Relaxed surfaces of PdSe2O5 (C2/c)

Miller indices refer to the conventional cell with roughly a = 12.2 Å, b = 5.5 Å, c = 7.2 Å, beta = 107.9°. A slab's termination, or an adsorbate's site, needn't be the most stable one. Unless it was free, the lattice is the bulk crystal's, which may come from another functional.

A (100) slab (20 O, 4 Pd and 8 Se atoms), relaxed in r2SCAN+rVV10:
32
Lattice="5.5983 0 0 0 7.0654 0 0 0 23.3226" pbc="T T F"
Se 3.33 1.754 7.151
Se 2.268 5.287 7.151
O 4.315 0.4 7.266
O 4.316 3.108 7.268
O 1.283 3.932 7.266
O 1.282 6.64 7.268
O 2.509 1.752 8.749
O 3.09 5.284 8.749
Pd 0.001 3.521 8.768
Pd 5.598 7.054 8.768
O 4.297 0.412 10.264
O 4.303 3.103 10.265
O 1.302 3.944 10.264
O 1.295 6.635 10.265
Se 3.286 1.768 10.379
Se 2.312 5.301 10.379
Se 5.111 0.071 12.943
Se 0.487 3.604 12.943
O 4.101 1.428 13.059
O 1.504 2.269 13.058
O 1.497 4.96 13.059
O 4.094 5.802 13.058
O 0.291 0.088 14.573
Pd 2.8 1.851 14.555
O 5.308 3.621 14.573
Pd 2.799 5.384 14.555
O 4.082 1.44 16.057
O 1.517 2.265 16.055
O 1.516 4.972 16.057
O 4.081 5.797 16.055
Se 5.067 0.085 16.171
Se 0.531 3.618 16.171

A (110) slab (30 O, 6 Pd and 12 Se atoms), relaxed in r2SCAN+rVV10:
48
Lattice="6.6987 0 0 -1.9401 6.7939 0 0 0 29.9226" pbc="T T F"
O -0.162 5.459 7.077
Se 4.818 4.921 7.186
O 4.929 3.519 8.085
O 4.123 6.131 8.113
Se 0.899 5.744 8.546
O 1.934 0.101 9.372
O 0.765 4.285 9.352
Pd -0.945 3.368 9.911
Pd 4.751 6.787 9.915
O 4.018 2.484 10.429
O 2.796 6.677 10.424
Se 3.843 1.049 11.277
O 0.648 0.626 11.718
O -0.098 3.211 11.742
Se 2.46 4.314 12.182
O 4.192 4.8 12.182
O 4.925 1.321 12.692
Se -0.044 1.809 12.695
O 2.52 2.916 13.141
O 1.768 5.502 13.151
Se -1.425 5.089 13.589
O 4.375 6.244 14.447
O 5.115 3.654 14.452
Pd 3.389 2.729 14.961
Pd 2.419 6.126 14.961
O 1.664 1.804 15.471
O 0.463 6.008 15.476
Se 1.505 0.368 16.333
O 4.259 2.541 16.781
O 3.071 6.75 16.772
Se 0.124 3.649 17.227
O 1.853 4.137 17.231
O 2.587 0.658 17.741
Se 4.319 1.144 17.741
O 0.178 2.247 18.181
O -0.568 4.832 18.204
Se 2.936 4.409 18.646
O 2.76 2.974 19.493
O 2.043 5.575 19.499
Pd 1.025 2.09 20.012
Pd 0.088 5.465 20.008
O 6.014 1.173 20.571
O 4.844 5.357 20.55
Se 3.94 6.508 21.376
O 1.85 1.939 21.838
O 0.715 6.12 21.81
Se 1.961 0.537 22.737
O -1.698 6.792 22.846

A (310) slab (40 O, 8 Pd and 16 Se atoms), relaxed in r2SCAN+rVV10:
64
Lattice="7.0654 0 0 1.8394 10.2065 0 0 0 29.1119" pbc="T T F"
Se 7.132 9.217 7.182
O 5.763 9.926 7.827
O 8.501 9.928 7.822
O 7.134 7.593 7.984
O 0.404 1.871 9.269
O 3.115 1.873 9.272
Se 1.758 2.75 9.728
Se 7.124 7.374 9.798
Pd 1.845 10.167 9.774
Pd 5.353 10.167 9.777
O 8.493 8.248 10.241
O 5.773 8.252 10.247
Se 5.277 3.64 10.349
O 3.926 4.388 11.004
O 6.629 4.401 11.001
O 5.297 2.062 11.198
O 1.756 2.532 11.511
O 0.412 0.193 11.743
O 3.104 0.204 11.747
Se 1.746 0.966 12.415
O 3.133 6.514 12.474
O 7.497 6.513 12.459
Se 1.792 7.411 12.93
Se 5.278 1.782 12.986
Pd 3.526 4.602 12.972
Pd 7.064 4.603 12.968
O 3.939 2.679 13.461
O 6.632 2.684 13.459
Se 5.313 8.232 13.504
O 3.951 8.995 14.169
O 6.641 9.016 14.178
O 5.311 6.675 14.399
O 1.754 7.143 14.713
O 3.115 4.823 14.943
O 7.49 4.802 14.934
Se 1.753 5.587 15.608
O 1.288 0.933 15.651
O 5.659 0.928 15.652
Se 7.013 1.829 16.126
Pd 3.539 9.217 16.139
Pd 7.067 9.215 16.144
Se 5.273 6.407 16.182
O 3.932 7.304 16.637
Se 3.48 2.646 16.697
O 6.634 7.305 16.653
O 2.122 3.408 17.365
O 4.815 3.418 17.369
O 3.47 1.08 17.601
O 6.994 1.55 17.914
O 3.139 9.43 18.108
O 7.501 9.417 18.11
Se 8.854 10.178 18.762
O 1.293 5.566 18.864
O 5.638 5.57 18.871
Pd 1.712 3.651 19.335
Pd 5.221 3.652 19.338
Se 7.007 6.444 19.314
Se 3.468 0.862 19.384
O 2.111 1.739 19.84
O 4.822 1.741 19.843
O 6.997 6.225 21.128
O 1.302 3.892 21.285
O 5.63 3.891 21.29
Se 6.999 4.601 21.93
